Relaxed structures: F-43m BP(110) on P42/mnm TiO2(110)

4 cells of BP(110) on 3 of TiO2(110), with [1-10] along [1-10]; the film is strained by +1.3% and −2.0% in the plane and +0.5% along its normal. The learned potential PET-MAD placed the film on the substrate, for up to three pairs of terminations. DFT then relaxed up to 6 Å on each side of the interface, with the rest of the substrate held and the rest of the film rigid, and the same atoms of each slab alone.

The interface (56 B, 72 O, 56 P and 36 Ti atoms), relaxed in r2SCAN+rVV10:
220
Lattice="0 6.4877 0 -8.8722 0 0 0 0 56" pbc="T T F"
O -8.862 6.484 7.358
O -5.905 6.484 7.358
O -2.947 6.484 7.358
Ti -7.375 0.003 8.42
Ti -4.418 0.003 8.42
Ti -1.461 0.003 8.42
O -7.389 2.026 8.486
O -4.431 2.026 8.486
O -1.474 2.026 8.486
O -7.388 4.46 8.492
O -4.43 4.46 8.492
O -1.473 4.46 8.492
Ti -8.869 3.245 8.814
Ti -5.911 3.245 8.814
Ti -2.954 3.245 8.814
O -5.915 0.003 9.897
O -2.957 0.003 9.897
O 0 0.003 9.897
O -5.915 3.242 10.611
O -2.957 3.242 10.611
O 0 3.242 10.611
Ti -8.861 6.487 11.749
Ti -5.903 6.487 11.749
Ti -2.946 6.487 11.749
O -7.394 1.298 11.858
O -4.436 1.298 11.858
O -1.479 1.298 11.858
O -7.394 5.187 11.857
O -4.437 5.187 11.857
O -1.48 5.187 11.857
Ti -7.394 3.243 11.969
Ti -4.437 3.243 11.969
Ti -1.479 3.243 11.969
O -5.915 3.244 13.145
O -2.957 3.244 13.145
O 0 3.244 13.145
O -5.915 0 13.849
O -2.957 0 13.849
O 0 0 13.849
Ti -7.394 0 15.119
Ti -4.436 0 15.119
Ti -1.479 0 15.119
O -7.394 1.974 15.119
O -4.436 1.974 15.119
O -1.479 1.974 15.119
Ti -5.915 3.244 15.119
Ti -2.957 3.244 15.119
Ti 0 3.244 15.119
O -7.394 4.514 15.119
O -4.436 4.514 15.119
O -1.479 4.514 15.119
O -5.915 0 16.389
O -2.957 0 16.389
O 0 0 16.389
O -5.915 3.244 17.093
O -2.957 3.244 17.093
O 0 3.244 17.093
Ti -5.915 0 18.363
Ti -2.957 0 18.363
Ti 0 0 18.363
O -7.394 1.27 18.363
O -4.436 1.27 18.363
O -1.479 1.27 18.363
Ti -7.394 3.244 18.363
Ti -4.436 3.244 18.363
Ti -1.479 3.244 18.363
O -7.394 5.218 18.363
O -4.436 5.218 18.363
O -1.479 5.218 18.363
O -5.915 3.244 19.633
O -2.957 3.244 19.633
O 0 3.244 19.633
O -5.915 0 20.337
O -2.957 0 20.337
O 0 0 20.337
Ti -4.438 0.014 21.489
Ti -0.002 3.236 21.569
Ti -5.903 3.263 21.594
Ti -2.968 3.269 21.612
O -7.39 4.509 21.614
O -4.435 4.525 21.587
O -1.48 4.512 21.608
Ti -7.418 6.484 21.578
Ti -1.452 6.487 21.568
O -7.384 1.967 21.671
O -4.435 1.976 21.662
O -1.486 1.968 21.669
O -5.9 6.441 22.86
O -0.001 6.416 22.888
O -2.962 6.453 22.863
O -0.009 3.352 23.64
O -5.845 3.395 23.709
O -3.012 3.408 23.71
Ti -2.971 0.104 24.65
Ti -5.896 0.094 24.652
O -7.413 1.316 24.698
Ti -7.34 3.339 24.739
Ti -0.012 0.111 24.793
O -1.435 1.319 24.757
O -4.438 1.377 24.791
Ti -1.531 3.373 24.797
O -4.433 5.326 24.994
O -7.301 5.321 25.056
O -1.556 5.353 25.074
Ti -4.44 3.341 25.165
O -2.629 2.894 26.227
O -0.044 3.622 26.226
O -6.311 2.87 26.328
P -8.302 0.808 27.418
B -7.03 2.475 27.542
P -4.038 0.777 27.576
B -2.971 2.496 27.588
P -8.288 3.954 27.65
P -4.077 4.094 27.711
B -7.453 5.671 27.886
B -3.079 5.693 27.967
B -0.549 0.8 29.139
P -1.712 2.398 29.118
B -0.604 4.01 29.192
P -1.651 5.665 29.189
B -5.043 0.762 29.28
P -6.11 2.392 29.254
B -5.102 4.05 29.327
P -6.171 5.657 29.302
P -8.377 0.799 30.814
P -3.904 0.778 30.841
B -7.261 2.402 30.828
B -2.802 2.402 30.788
P -8.367 4.022 30.824
P -3.904 4.035 30.842
B -2.792 5.654 30.837
B -7.294 5.662 30.883
B -5.025 0.787 32.445
B -0.602 0.793 32.434
P -6.137 2.408 32.435
P -1.71 2.408 32.424
B -5.023 4.029 32.446
B -0.601 4.023 32.437
P -1.691 5.652 32.443
P -6.135 5.653 32.451
P -8.354 0.786 34.047
P -3.918 0.786 34.047
B -7.249 2.408 34.048
B -2.813 2.408 34.048
P -8.354 4.03 34.047
P -3.918 4.03 34.047
B -7.249 5.652 34.048
B -2.813 5.652 34.048
B -5.031 0.786 35.656
B -0.595 0.786 35.656
P -6.136 2.408 35.656
P -1.7 2.408 35.656
B -5.031 4.03 35.656
B -0.595 4.03 35.656
P -6.136 5.652 35.656
P -1.7 5.652 35.656
P -8.354 0.786 37.265
P -3.918 0.786 37.265
B -7.249 2.408 37.265
B -2.813 2.408 37.265
P -8.354 4.03 37.265
P -3.918 4.03 37.265
B -7.249 5.652 37.265
B -2.813 5.652 37.265
B -5.031 0.786 38.874
B -0.595 0.786 38.874
P -6.136 2.408 38.873
P -1.7 2.408 38.873
B -5.031 4.03 38.874
B -0.595 4.03 38.874
P -6.136 5.652 38.873
P -1.7 5.652 38.873
P -8.354 0.786 40.482
P -3.918 0.786 40.482
B -7.249 2.408 40.483
B -2.813 2.408 40.483
P -8.354 4.03 40.482
P -3.918 4.03 40.482
B -7.249 5.652 40.483
B -2.813 5.652 40.483
B -5.031 0.786 42.091
B -0.595 0.786 42.091
P -6.136 2.408 42.091
P -1.7 2.408 42.091
B -5.031 4.03 42.091
B -0.595 4.03 42.091
P -6.136 5.652 42.091
P -1.7 5.652 42.091
P -8.354 0.786 43.699
P -3.918 0.786 43.699
B -7.249 2.408 43.7
B -2.813 2.408 43.7
P -8.354 4.03 43.699
P -3.918 4.03 43.699
B -7.249 5.652 43.7
B -2.813 5.652 43.7
B -5.032 0.787 45.297
B -0.596 0.787 45.297
P -6.14 2.409 45.314
P -1.704 2.409 45.314
B -5.032 4.03 45.297
B -0.596 4.03 45.297
P -6.14 5.652 45.314
P -1.704 5.652 45.314
P -8.333 0.787 46.916
P -3.897 0.787 46.916
B -7.247 2.408 46.943
B -2.811 2.408 46.943
P -8.333 4.031 46.916
P -3.897 4.031 46.916
B -7.247 5.652 46.943
B -2.811 5.652 46.943
B -5.272 0.788 48.212
B -0.836 0.788 48.212
B -5.272 4.032 48.212
B -0.836 4.032 48.212
P -6.199 2.409 48.682
P -1.763 2.409 48.682
P -6.199 5.652 48.682
P -1.763 5.652 48.682

The strained slab of F-43m BP(110) alone (56 B and 56 P atoms), relaxed in r2SCAN+rVV10:
112
Lattice="0 6.4877 0 -8.8722 0 0 0 0 34.56" pbc="T T F"
P -8.43 0.802 6.66
P -3.993 0.802 6.66
P -8.43 4.046 6.659
P -3.994 4.046 6.66
B -7.5 2.424 7.14
B -3.063 2.424 7.139
B -7.499 5.668 7.139
B -3.064 5.668 7.141
B -5.027 0.802 8.414
B -0.591 0.802 8.414
P -6.113 2.424 8.427
P -1.677 2.424 8.428
B -5.027 4.046 8.415
B -0.591 4.046 8.414
P -6.114 5.668 8.428
P -1.677 5.668 8.428
P -8.35 0.803 10.029
P -3.915 0.803 10.03
P -8.351 4.046 10.029
P -3.914 4.046 10.03
B -7.246 2.425 10.051
B -2.81 2.424 10.051
B -7.247 5.668 10.051
B -2.81 5.669 10.051
B -5.022 0.802 11.646
B -0.586 0.802 11.646
P -6.127 2.424 11.65
P -1.691 2.424 11.65
B -5.022 4.046 11.646
B -0.586 4.046 11.646
P -6.127 5.668 11.65
P -1.691 5.668 11.65
P -8.348 0.801 13.255
P -3.912 0.801 13.255
B -7.243 2.423 13.255
B -2.807 2.423 13.255
P -8.348 4.045 13.255
P -3.912 4.045 13.255
B -7.243 5.667 13.255
B -2.807 5.667 13.255
B -5.025 0.801 14.864
B -0.589 0.801 14.864
P -6.13 2.423 14.864
P -1.694 2.423 14.864
B -5.025 4.045 14.864
B -0.589 4.045 14.864
P -6.13 5.667 14.864
P -1.694 5.667 14.864
P -8.348 0.801 16.472
P -3.912 0.801 16.472
B -7.243 2.423 16.473
B -2.807 2.423 16.473
P -8.348 4.045 16.472
P -3.912 4.045 16.472
B -7.243 5.667 16.473
B -2.807 5.667 16.473
B -5.025 0.801 18.082
B -0.589 0.801 18.082
P -6.13 2.423 18.081
P -1.694 2.423 18.081
B -5.025 4.045 18.082
B -0.589 4.045 18.082
P -6.13 5.667 18.081
P -1.694 5.667 18.081
P -8.348 0.801 19.69
P -3.912 0.801 19.69
B -7.243 2.423 19.69
B -2.807 2.423 19.69
P -8.348 4.045 19.69
P -3.912 4.045 19.69
B -7.243 5.667 19.69
B -2.807 5.667 19.69
B -5.025 0.801 21.299
B -0.589 0.801 21.299
P -6.13 2.423 21.299
P -1.694 2.423 21.299
B -5.025 4.045 21.299
B -0.589 4.045 21.299
P -6.13 5.667 21.299
P -1.694 5.667 21.299
P -8.348 0.801 22.907
P -3.912 0.801 22.907
B -7.243 2.423 22.908
B -2.807 2.423 22.908
P -8.348 4.045 22.907
P -3.912 4.045 22.907
B -7.243 5.667 22.908
B -2.807 5.667 22.908
B -5.026 0.802 24.505
B -0.59 0.802 24.505
P -6.134 2.424 24.522
P -1.698 2.424 24.522
B -5.026 4.046 24.505
B -0.59 4.046 24.505
P -6.134 5.668 24.522
P -1.698 5.668 24.522
P -8.327 0.802 26.124
P -3.891 0.802 26.124
P -8.327 4.046 26.124
P -3.891 4.046 26.124
B -7.241 2.423 26.151
B -2.805 2.423 26.151
B -7.241 5.667 26.151
B -2.805 5.667 26.151
B -5.266 0.803 27.419
B -0.83 0.803 27.419
B -5.266 4.047 27.419
B -0.83 4.047 27.419
P -6.193 2.424 27.889
P -1.756 2.424 27.889
P -6.193 5.667 27.889
P -1.756 5.667 27.889
